Relaxed structures from a DFT study of Cr on Cu's site at the 1/2⟨110⟩ edge dislocation in Cu (Fm-3m)

They can include metastable forms and reference structures, such as a clean host or a free molecule. Learned potentials proposed many of the starting structures, and made any amorphous part.

The defect in the dipole's cell (CrCu743, net moment 3.5 μB), relaxed in PBEsol with the first 506 atoms held:
744
Lattice="39.2928 0 0 0.0652 24.6673 2.1821 0 0 8.7284" pbc="T T T"
Cu 5.089 1.185 0.643
Cu 7.713 1.241 0.63
Cu 12.999 1.242 0.629
Cu 15.63 1.194 0.639
Cu 10.354 1.254 0.627
Cu 18.799 7.198 0.646
Cu 23.487 0.863 0.704
Cu 20.872 0.974 0.684
Cu 18.251 1.096 0.66
Cu 4.413 7.314 0.707
Cu 16.393 7.328 0.745
Cu 6.801 7.376 0.841
Cu 14.007 7.36 0.882
Cu 9.194 7.347 0.952
Cu 11.606 7.337 0.968
Cu 11.69 3.262 1.247
Cu 1.09 3.043 1.344
Cu 19.637 3.057 1.338
Cu 3.714 3.163 1.313
Cu 6.355 3.248 1.277
Cu 14.358 3.248 1.267
Cu 17.007 3.177 1.303
Cu 9.016 3.266 1.251
Cu 25.071 9.005 1.345
Cu 27.552 8.967 1.328
Cu 30.038 8.955 1.322
Cu 32.524 8.962 1.328
Cu 35.009 8.998 1.342
Cu 27.433 2.8 1.384
Cu 22.25 2.94 1.364
Cu 24.846 2.852 1.379
Cu 22.6 9.085 1.366
Cu 37.483 9.075 1.36
Cu 0.648 9.191 1.385
Cu 20.147 9.207 1.397
Cu 3.089 9.328 1.43
Cu 17.708 9.346 1.448
Cu 22.742 15.31 1.433
Cu 5.526 9.432 1.498
Cu 15.269 9.433 1.52
Cu 20.303 15.45 1.482
Cu 5.437 15.64 1.531
Cu 15.375 15.643 1.532
Cu 17.848 15.568 1.511
Cu 7.921 15.679 1.546
Cu 12.893 15.679 1.548
Cu 10.399 9.442 1.607
Cu 12.832 9.444 1.587
Cu 7.966 9.455 1.571
Cu 10.407 15.689 1.554
Cu 10.356 5.27 1.825
Cu 13.034 5.269 1.841
Cu 4.961 5.233 1.935
Cu 15.742 5.24 1.909
Cu 7.671 5.276 1.856
Cu 21.044 5.02 2.031
Cu 38.989 5.01 2.039
Cu 2.3 5.124 2.001
Cu 18.425 5.138 1.986
Cu 28.745 4.833 2.072
Cu 31.298 4.831 2.073
Cu 23.625 4.925 2.056
Cu 26.189 4.862 2.068
Cu 33.853 4.858 2.071
Cu 36.414 4.918 2.061
Cu 23.883 11.112 2.106
Cu 26.346 11.054 2.075
Cu 21.429 11.22 2.137
Cu 24.061 17.325 2.143
Cu 1.818 11.341 2.164
Cu 18.982 11.357 2.171
Cu 4.266 11.46 2.203
Cu 6.72 11.522 2.248
Cu 16.533 11.468 2.212
Cu 21.652 17.459 2.234
Cu 24.803 23.457 2.235
Cu 22.181 23.559 2.213
Cu 19.561 23.681 2.189
Cu 3.9 23.779 2.171
Cu 16.947 23.789 2.17
Cu 6.506 23.856 2.16
Cu 9.114 23.892 2.158
Cu 11.727 23.894 2.159
Cu 14.338 23.862 2.16
Cu 9.175 11.532 2.286
Cu 11.625 11.528 2.291
Cu 14.078 11.518 2.26
Cu 19.193 17.585 2.266
Cu 6.636 17.729 2.274
Cu 14.188 17.732 2.275
Cu 16.699 17.677 2.273
Cu 9.154 17.755 2.276
Cu 11.671 17.755 2.277
Cu 3.779 1.138 2.835
Cu 6.399 1.22 2.817
Cu 14.316 1.224 2.814
Cu 16.941 1.15 2.831
Cu 9.031 1.251 2.81
Cu 11.678 1.251 2.809
Cu 24.998 6.94 2.784
Cu 27.512 6.899 2.781
Cu 30.03 6.886 2.78
Cu 32.547 6.896 2.782
Cu 35.064 6.934 2.784
Cu 22.495 7.017 2.787
Cu 37.572 7.008 2.784
Cu 0.765 7.115 2.794
Cu 20.02 7.13 2.805
Cu 3.209 7.248 2.841
Cu 25.143 13.148 2.826
Cu 24.791 0.82 2.893
Cu 22.18 0.915 2.877
Cu 19.562 1.036 2.854
Cu 17.591 7.269 2.869
Cu 22.69 13.235 2.871
Cu 20.244 13.369 2.907
Cu 3.01 13.484 2.937
Cu 17.794 13.494 2.938
Cu 5.608 7.36 2.953
Cu 15.2 7.36 2.996
Cu 5.47 13.57 2.965
Cu 7.936 13.607 2.993
Cu 10.403 13.612 3.007
Cu 12.869 13.604 2.997
Cu 15.334 13.572 2.97
Cu 20.692 19.578 3.042
Cu 18.099 19.684 3.009
Cu 5.306 19.753 2.991
Cu 7.864 19.8 2.985
Cu 10.417 19.815 2.985
Cu 12.971 19.803 2.987
Cu 15.529 19.76 2.993
Cu 12.81 7.347 3.118
Cu 7.995 7.365 3.088
Cu 23.334 19.458 3.099
Cu 10.399 7.336 3.155
Cu 7.683 3.263 3.444
Cu 10.353 3.264 3.428
Cu 13.026 3.259 3.437
Cu 20.946 2.996 3.534
Cu 2.4 3.104 3.512
Cu 18.324 3.12 3.504
Cu 5.032 3.214 3.477
Cu 15.685 3.222 3.467
Cu 23.833 9.04 3.537
Cu 26.311 8.982 3.518
Cu 28.795 8.958 3.506
Cu 31.281 8.956 3.506
Cu 33.767 8.975 3.517
Cu 36.248 9.031 3.533
Cu 26.14 2.821 3.565
Cu 23.549 2.892 3.555
Cu 21.371 9.142 3.562
Cu 38.715 9.129 3.553
Cu 1.87 9.259 3.587
Cu 18.926 9.278 3.602
Cu 4.307 9.389 3.643
Cu 23.96 15.253 3.582
Cu 21.523 15.38 3.643
Cu 14.05 9.445 3.74
Cu 16.489 9.4 3.664
Cu 6.747 9.452 3.719
Cu 19.077 15.513 3.68
Cu 4.199 15.605 3.705
Cu 16.613 15.611 3.704
Cu 6.678 15.664 3.721
Cu 9.164 15.687 3.733
Cu 11.65 15.686 3.735
Cu 14.135 15.665 3.723
Cu 22.108 21.536 3.732
Cu 19.487 21.659 3.703
Cu 6.545 21.821 3.673
Cu 14.296 21.827 3.674
Cu 16.885 21.76 3.683
Cu 9.128 21.856 3.671
Cu 11.711 21.858 3.672
Cu 9.183 9.448 3.778
Cu 11.615 9.441 3.786
Cu 9.018 5.274 4.016
Cu 11.693 5.269 4.009
Cu 17.093 5.196 4.133
Cu 6.315 5.265 4.074
Cu 14.385 5.262 4.051
Cu 24.909 4.889 4.246
Cu 35.132 4.884 4.25
Cu 22.338 4.968 4.228
Cu 37.699 4.961 4.234
Cu 0.993 5.065 4.204
Cu 19.741 5.077 4.194
Cu 3.622 5.183 4.154
Cu 27.579 11.041 4.244
Cu 27.468 4.844 4.253
Cu 30.021 4.828 4.255
Cu 32.575 4.841 4.255
Cu 25.114 11.077 4.273
Cu 22.654 11.16 4.304
Cu 20.205 11.288 4.336
Cu 5.203 23.822 4.347
Cu 15.642 23.831 4.346
Cu 7.809 23.879 4.34
Cu 10.42 23.897 4.341
Cu 13.033 23.882 4.341
Cu 3.041 11.406 4.365
Cu 17.758 11.419 4.373
Cu 5.492 11.499 4.407
Cu 15.305 11.501 4.418
Cu 22.862 17.388 4.38
Cu 20.428 17.526 4.438
Cu 23.492 23.503 4.407
Cu 20.87 23.62 4.383
Cu 18.253 23.739 4.361
Cu 7.948 11.531 4.452
Cu 10.4 11.53 4.475
Cu 12.851 11.526 4.461
Cu 17.949 17.636 4.453
Cu 5.379 17.704 4.455
Cu 7.895 17.745 4.457
Cu 12.93 17.747 4.459
Cu 15.445 17.709 4.456
Cu 10.413 17.758 4.459
Cu 20.872 0.974 5.048
Cu 18.251 1.096 5.024
Cu 5.089 1.185 5.007
Cu 7.713 1.241 4.994
Cu 12.999 1.242 4.993
Cu 15.63 1.194 5.003
Cu 10.354 1.254 4.991
Cu 26.254 6.915 4.964
Cu 28.771 6.889 4.962
Cu 31.288 6.888 4.963
Cu 33.806 6.911 4.966
Cu 23.744 6.974 4.967
Cu 36.32 6.966 4.966
Cu 21.253 7.069 4.975
Cu 38.819 7.058 4.969
Cu 1.993 7.179 4.992
Cu 18.799 7.198 5.011
Cu 23.916 13.183 5.031
Cu 23.487 0.863 5.068
Cu 4.413 7.314 5.071
Cu 16.393 7.328 5.109
Cu 21.467 13.3 5.072
Cu 19.02 13.436 5.105
Cu 4.239 13.533 5.133
Cu 16.565 13.54 5.136
Cu 6.801 7.376 5.206
Cu 14.007 7.36 5.246
Cu 6.703 13.594 5.162
Cu 9.17 13.612 5.185
Cu 11.636 13.61 5.187
Cu 14.101 13.593 5.167
Cu 22.005 19.517 5.248
Cu 19.391 19.634 5.205
Cu 16.812 19.727 5.182
Cu 6.586 19.781 5.169
Cu 9.141 19.811 5.166
Cu 11.694 19.812 5.167
Cu 14.249 19.785 5.171
Cu 9.194 7.347 5.316
Cu 11.606 7.337 5.332
Cu 6.355 3.248 5.641
Cu 14.358 3.248 5.632
Cu 9.016 3.266 5.615
Cu 11.69 3.262 5.612
Cu 27.433 2.8 5.749
Cu 22.25 2.94 5.728
Cu 24.846 2.852 5.743
Cu 1.09 3.043 5.708
Cu 19.637 3.057 5.702
Cu 3.714 3.163 5.677
Cu 17.007 3.177 5.668
Cu 25.071 9.005 5.709
Cu 27.552 8.967 5.693
Cu 30.038 8.955 5.686
Cu 32.524 8.962 5.692
Cu 35.009 8.998 5.707
Cu 22.6 9.085 5.73
Cu 37.483 9.075 5.724
Cu 0.648 9.191 5.75
Cu 20.147 9.207 5.761
Cu 3.089 9.328 5.794
Cu 17.708 9.346 5.812
Cu 22.742 15.31 5.798
Cu 20.303 15.45 5.846
Cu 5.526 9.432 5.862
Cu 15.269 9.433 5.884
Cu 7.966 9.455 5.936
Cu 5.437 15.64 5.896
Cu 15.375 15.643 5.896
Cu 17.848 15.568 5.875
Cu 7.921 15.679 5.91
Cu 10.407 15.689 5.918
Cu 12.893 15.679 5.912
Cu 23.424 21.477 5.933
Cu 20.795 21.598 5.898
Cu 18.184 21.713 5.874
Cu 5.251 21.791 5.859
Cu 7.837 21.843 5.854
Cu 13.003 21.847 5.855
Cu 15.589 21.798 5.86
Cu 10.42 21.861 5.854
Cu 10.399 9.442 5.971
Cu 12.832 9.444 5.951
Cu 7.671 5.276 6.22
Cu 10.356 5.27 6.189
Cu 13.034 5.268 6.205
Cu 18.425 5.138 6.35
Cu 4.961 5.233 6.299
Cu 15.742 5.24 6.273
Cu 28.745 4.833 6.436
Cu 31.298 4.831 6.437
Cu 23.625 4.925 6.421
Cu 26.189 4.862 6.432
Cu 33.853 4.858 6.435
Cu 36.414 4.918 6.425
Cu 21.044 5.02 6.395
Cu 38.989 5.01 6.403
Cu 2.3 5.124 6.365
Cu 26.346 11.054 6.439
Cu 23.883 11.112 6.471
Cu 21.429 11.22 6.501
Cu 1.818 11.341 6.528
Cu 18.982 11.357 6.535
Cu 24.061 17.325 6.507
Cu 3.9 23.779 6.536
Cu 16.947 23.789 6.534
Cu 6.506 23.856 6.524
Cu 9.114 23.892 6.523
Cu 11.727 23.894 6.523
Cu 14.338 23.862 6.525
Cu 4.266 11.46 6.567
Cu 6.72 11.522 6.612
Cu 9.175 11.532 6.65
Cu 14.078 11.518 6.624
Cu 16.533 11.468 6.577
Cu 21.652 17.459 6.599
Cu 19.193 17.585 6.631
Cu 6.636 17.729 6.638
Cu 14.188 17.732 6.639
Cu 16.699 17.677 6.637
Cu 9.154 17.755 6.641
Cu 11.671 17.755 6.642
Cu 24.803 23.457 6.599
Cu 22.181 23.559 6.577
Cu 19.561 23.681 6.553
Cu 11.625 11.528 6.655
Cu 24.998 6.94 7.148
Cu 27.512 6.899 7.145
Cu 30.03 6.886 7.144
Cu 32.547 6.896 7.146
Cu 35.064 6.934 7.148
Cu 37.572 7.008 7.148
Cu 22.18 0.915 7.241
Cu 19.562 1.036 7.218
Cu 3.779 1.138 7.199
Cu 6.399 1.22 7.181
Cu 14.316 1.224 7.178
Cu 16.941 1.15 7.195
Cu 9.031 1.251 7.173
Cu 11.678 1.251 7.173
Cu 22.495 7.017 7.151
Cu 0.765 7.115 7.157
Cu 20.02 7.13 7.168
Cu 3.209 7.248 7.204
Cu 17.591 7.269 7.233
Cu 25.143 13.148 7.19
Cu 22.69 13.235 7.235
Cu 24.791 0.82 7.256
Cu 5.608 7.36 7.316
Cu 20.244 13.369 7.271
Cu 3.01 13.484 7.302
Cu 17.794 13.494 7.303
Cu 5.47 13.57 7.33
Cu 15.334 13.572 7.334
Cu 7.864 19.8 7.349
Cu 10.417 19.815 7.349
Cu 15.2 7.36 7.36
Cu 7.936 13.607 7.357
Cu 10.403 13.612 7.371
Cu 12.869 13.604 7.362
Cu 20.692 19.578 7.406
Cu 18.099 19.684 7.374
Cu 5.306 19.753 7.355
Cu 12.971 19.803 7.351
Cu 15.529 19.76 7.357
Cu 10.399 7.336 7.519
Cu 12.809 7.347 7.482
Cu 7.995 7.365 7.452
Cu 23.334 19.458 7.463
Cu 5.032 3.214 7.841
Cu 15.685 3.222 7.83
Cu 7.683 3.263 7.808
Cu 10.353 3.264 7.792
Cu 13.026 3.259 7.801
Cu 26.14 2.821 7.929
Cu 23.549 2.892 7.919
Cu 20.946 2.996 7.898
Cu 2.4 3.104 7.875
Cu 18.324 3.12 7.868
Cu 23.833 9.04 7.901
Cu 26.311 8.982 7.882
Cu 28.795 8.958 7.869
Cu 31.281 8.956 7.869
Cu 33.767 8.975 7.881
Cu 36.248 9.031 7.896
Cu 21.371 9.142 7.926
Cu 38.715 9.129 7.917
Cu 23.96 15.253 7.947
Cu 1.87 9.259 7.951
Cu 18.926 9.278 7.965
Cu 4.307 9.389 8.007
Cu 16.489 9.4 8.028
Cu 21.523 15.379 8.007
Cu 19.077 15.513 8.045
Cu 6.545 21.821 8.037
Cu 14.296 21.827 8.038
Cu 16.885 21.76 8.048
Cu 9.128 21.856 8.036
Cu 11.711 21.858 8.036
Cu 9.183 9.448 8.142
Cu 14.05 9.445 8.104
Cu 6.747 9.452 8.083
Cu 4.199 15.605 8.07
Cu 16.613 15.611 8.069
Cu 6.678 15.664 8.086
Cu 9.164 15.687 8.098
Cu 11.65 15.686 8.099
Cu 14.135 15.665 8.088
Cu 22.108 21.536 8.097
Cu 19.487 21.659 8.067
Cu 11.615 9.441 8.15
Cu 6.315 5.265 8.438
Cu 9.018 5.274 8.38
Cu 11.693 5.269 8.373
Cu 14.385 5.262 8.414
Cu 3.622 5.183 8.518
Cu 17.093 5.196 8.497
Cu 27.468 4.844 8.616
Cu 30.021 4.828 8.618
Cu 32.575 4.841 8.619
Cu 24.909 4.889 8.609
Cu 35.132 4.884 8.613
Cu 22.338 4.968 8.592
Cu 37.699 4.961 8.597
Cu 0.993 5.065 8.568
Cu 19.741 5.077 8.558
Cu 27.579 11.041 8.608
Cu 25.114 11.077 8.637
Cu 22.654 11.16 8.668
Cu 20.205 11.288 8.699
Cu 3.041 11.406 8.729
Cu 17.758 11.419 8.737
Cu 22.862 17.388 8.744
Cu 20.87 23.62 8.748
Cu 18.253 23.739 8.725
Cu 5.203 23.822 8.711
Cu 15.642 23.831 8.711
Cu 7.809 23.879 8.705
Cu 10.42 23.897 8.706
Cu 13.033 23.882 8.706
Cu 5.492 11.499 8.771
Cu 7.948 11.531 8.816
Cu 10.4 11.53 8.839
Cu 12.851 11.526 8.825
Cu 15.305 11.501 8.782
Cu 20.428 17.526 8.803
Cu 17.949 17.636 8.818
Cu 5.379 17.704 8.82
Cu 7.895 17.745 8.822
Cu 12.93 17.747 8.823
Cu 15.445 17.709 8.821
Cu 10.413 17.758 8.824
Cu 23.492 23.503 8.771
Cu 26.254 6.915 9.328
Cu 28.771 6.889 9.326
Cu 31.288 6.888 9.327
Cu 33.806 6.911 9.329
Cu 23.744 6.974 9.331
Cu 36.32 6.966 9.33
Cu 21.253 7.069 9.338
Cu 38.819 7.058 9.332
Cu 1.993 7.179 9.356
Cu 23.916 13.183 9.396
Cu 21.467 13.3 9.436
Cu 19.02 13.436 9.47
Cu 4.239 13.533 9.498
Cu 16.565 13.54 9.501
Cu 6.703 13.594 9.527
Cu 9.17 13.612 9.549
Cu 14.101 13.593 9.532
Cu 16.812 19.727 9.546
Cu 6.586 19.781 9.534
Cu 9.141 19.811 9.531
Cu 11.694 19.812 9.532
Cu 14.249 19.785 9.536
Cu 11.636 13.61 9.552
Cu 22.005 19.517 9.613
Cu 19.391 19.634 9.57
Cu 18.184 21.713 10.239
Cu 5.251 21.791 10.224
Cu 7.837 21.843 10.218
Cu 13.003 21.847 10.22
Cu 15.589 21.798 10.224
Cu 10.42 21.861 10.219
Cu 23.424 21.477 10.297
Cu 20.795 21.598 10.263
Cu 26.095 0.787 0.714
Cu 28.708 0.75 0.714
Cu 31.319 0.751 0.714
Cu 33.927 0.786 0.711
Cu 36.534 0.859 0.702
Cu 39.145 0.964 0.684
Cu 2.47 1.083 0.664
Cu 30.016 2.783 1.384
Cu 32.599 2.798 1.385
Cu 35.184 2.848 1.38
Cu 37.776 2.933 1.365
Cu 25.179 15.216 1.362
Cu 34.925 15.193 1.374
Cu 37.359 15.309 1.444
Cu 0.507 15.442 1.488
Cu 2.963 15.559 1.514
Cu 28.844 17.305 1.915
Cu 31.255 17.302 1.917
Cu 33.637 17.218 2.009
Cu 26.447 17.281 2.007
Cu 28.811 11.034 2.053
Cu 31.277 11.029 2.054
Cu 33.744 11.043 2.076
Cu 36.21 11.1 2.104
Cu 38.665 11.208 2.132
Cu 36.023 17.334 2.171
Cu 38.45 17.455 2.247
Cu 27.431 23.405 2.245
Cu 30.079 23.387 2.244
Cu 32.718 23.403 2.24
Cu 35.345 23.457 2.228
Cu 37.964 23.552 2.21
Cu 1.29 23.671 2.19
Cu 1.626 17.575 2.27
Cu 4.124 17.669 2.273
Cu 27.597 13.119 2.782
Cu 30.047 13.113 2.764
Cu 32.499 13.106 2.786
Cu 34.956 13.131 2.831
Cu 27.399 0.766 2.897
Cu 30.008 0.753 2.899
Cu 32.624 0.762 2.896
Cu 35.23 0.816 2.89
Cu 37.844 0.914 2.878
Cu 1.162 1.025 2.858
Cu 37.409 13.225 2.871
Cu 0.561 13.359 2.908
Cu 0.164 19.569 3.036
Cu 2.743 19.674 3.007
Cu 36.833 19.462 3.086
Cu 26.034 19.385 3.18
Cu 28.723 19.376 3.227
Cu 31.396 19.374 3.227
Cr 34.117 19.356 3.172
Cu 39.079 2.988 3.539
Cu 26.4 15.2 3.506
Cu 28.835 15.202 3.456
Cu 31.266 15.196 3.459
Cu 33.701 15.175 3.518
Cu 28.723 2.79 3.568
Cu 31.308 2.786 3.567
Cu 33.891 2.819 3.564
Cu 36.478 2.885 3.556
Cu 36.145 15.236 3.593
Cu 38.579 15.375 3.65
Cu 1.733 15.504 3.686
Cu 38.047 21.537 3.729
Cu 1.362 21.651 3.703
Cu 3.959 21.751 3.683
Cu 24.743 21.43 3.769
Cu 27.398 21.388 3.8
Cu 30.065 21.385 3.809
Cu 32.726 21.399 3.801
Cu 35.422 21.447 3.766
Cu 27.643 17.293 4.131
Cu 30.053 17.307 4.085
Cu 32.463 17.285 4.142
Cu 30.044 11.031 4.232
Cu 32.511 11.033 4.246
Cu 34.978 11.064 4.273
Cu 37.439 11.149 4.3
Cu 0.596 11.274 4.33
Cu 34.851 17.234 4.303
Cu 25.255 17.288 4.258
Cu 37.24 17.389 4.398
Cu 0.389 17.519 4.444
Cu 26.114 23.426 4.424
Cu 28.749 23.398 4.429
Cu 31.386 23.404 4.431
Cu 34.033 23.424 4.416
Cu 36.666 23.512 4.406
Cu 39.278 23.615 4.383
Cu 2.597 23.728 4.362
Cu 2.872 17.626 4.455
Cu 2.471 1.084 5.029
Cu 26.37 13.127 4.984
Cu 28.823 13.116 4.95
Cu 31.273 13.111 4.952
Cu 33.727 13.113 4.991
Cu 36.184 13.169 5.035
Cu 31.321 0.748 5.078
Cu 26.095 0.788 5.079
Cu 28.705 0.753 5.08
Cu 33.928 0.784 5.073
Cu 36.533 0.856 5.066
Cu 39.146 0.964 5.05
Cu 38.631 13.291 5.072
Cu 1.785 13.425 5.106
Cu 38.154 19.513 5.237
Cu 1.456 19.625 5.203
Cu 4.026 19.718 5.18
Cu 24.678 19.411 5.321
Cu 35.504 19.393 5.321
Cu 27.384 19.376 5.394
Cu 30.054 19.374 5.411
Cu 32.722 19.369 5.413
Cu 30.05 15.202 5.631
Cu 30.017 2.782 5.749
Cu 32.599 2.797 5.749
Cu 35.183 2.846 5.744
Cu 37.776 2.932 5.73
Cu 25.179 15.216 5.727
Cu 27.617 15.198 5.656
Cu 32.483 15.187 5.665
Cu 34.924 15.187 5.749
Cu 37.36 15.305 5.806
Cu 0.507 15.442 5.852
Cu 2.964 15.559 5.879
Cu 34.082 21.378 5.94
Cu 36.732 21.474 5.926
Cu 0.059 21.594 5.899
Cu 2.662 21.704 5.875
Cu 26.068 21.4 5.969
Cu 28.731 21.385 5.991
Cu 31.396 21.384 5.99
Cu 28.843 17.304 6.277
Cu 31.254 17.297 6.281
Cu 28.811 11.034 6.417
Cu 31.277 11.031 6.418
Cu 33.745 11.044 6.441
Cu 26.447 17.281 6.371
Cu 33.65 17.266 6.389
Cu 36.21 11.1 6.469
Cu 38.665 11.209 6.496
Cu 36.04 17.313 6.538
Cu 38.456 17.455 6.611
Cu 1.627 17.576 6.635
Cu 4.124 17.669 6.637
Cu 27.429 23.406 6.611
Cu 30.071 23.394 6.613
Cu 32.722 23.395 6.6
Cu 35.344 23.449 6.588
Cu 37.967 23.553 6.576
Cu 1.292 23.673 6.556
Cu 27.597 13.118 7.146
Cu 30.047 13.113 7.128
Cu 37.838 0.907 7.24
Cu 1.161 1.024 7.221
Cu 32.5 13.109 7.151
Cu 34.956 13.13 7.199
Cu 37.408 13.227 7.237
Cu 30.015 0.745 7.259
Cu 27.4 0.765 7.262
Cu 32.625 0.76 7.259
Cu 35.23 0.815 7.253
Cu 0.561 13.359 7.272
Cu 36.838 19.451 7.45
Cu 0.159 19.57 7.401
Cu 2.742 19.674 7.372
Cu 26.034 19.384 7.545
Cu 34.121 19.373 7.524
Cu 28.726 19.375 7.593
Cu 31.385 19.368 7.591
Cu 28.832 15.201 7.819
Cu 31.262 15.192 7.821
Cu 28.725 2.787 7.93
Cu 31.308 2.785 7.931
Cu 33.891 2.818 7.929
Cu 36.478 2.885 7.92
Cu 39.077 2.985 7.902
Cu 26.399 15.2 7.871
Cu 33.701 15.185 7.883
Cu 36.143 15.243 7.961
Cu 38.578 15.374 8.015
Cu 1.733 15.504 8.049
Cu 3.958 21.751 8.048
Cu 24.744 21.43 8.134
Cu 32.749 21.372 8.144
Cu 35.404 21.424 8.112
Cu 38.039 21.531 8.094
Cu 1.362 21.651 8.068
Cu 27.398 21.387 8.165
Cu 30.07 21.381 8.176
Cu 30.047 17.306 8.449
Cu 27.641 17.293 8.496
Cu 32.45 17.271 8.5
Cu 30.043 11.029 8.596
Cu 32.511 11.032 8.61
Cu 34.978 11.063 8.638
Cu 25.254 17.288 8.622
Cu 34.839 17.274 8.645
Cu 37.439 11.149 8.664
Cu 0.596 11.275 8.693
Cu 39.274 23.611 8.747
Cu 2.597 23.728 8.727
Cu 37.238 17.386 8.765
Cu 0.388 17.518 8.81
Cu 2.872 17.626 8.819
Cu 26.114 23.426 8.789
Cu 28.751 23.395 8.794
Cu 31.403 23.387 8.788
Cu 34.033 23.423 8.774
Cu 36.653 23.497 8.765
Cu 26.37 13.128 9.349
Cu 28.822 13.116 9.315
Cu 31.269 13.102 9.315
Cu 33.728 13.111 9.353
Cu 36.185 13.171 9.399
Cu 38.632 13.292 9.437
Cu 1.784 13.425 9.47
Cu 4.026 19.718 9.544
Cu 35.494 19.409 9.641
Cu 38.147 19.511 9.607
Cu 1.453 19.624 9.565
Cu 24.678 19.411 9.686
Cu 32.754 19.356 9.722
Cu 27.385 19.376 9.757
Cu 30.061 19.373 9.781
Cu 27.617 15.198 10.022
Cu 30.048 15.203 9.996
Cu 32.474 15.165 10.023
Cu 2.66 21.704 10.239
Cu 26.069 21.4 10.333
Cu 31.419 21.37 10.347
Cu 34.077 21.402 10.313
Cu 36.72 21.473 10.289
Cu 0.054 21.591 10.261
Cu 28.735 21.382 10.354
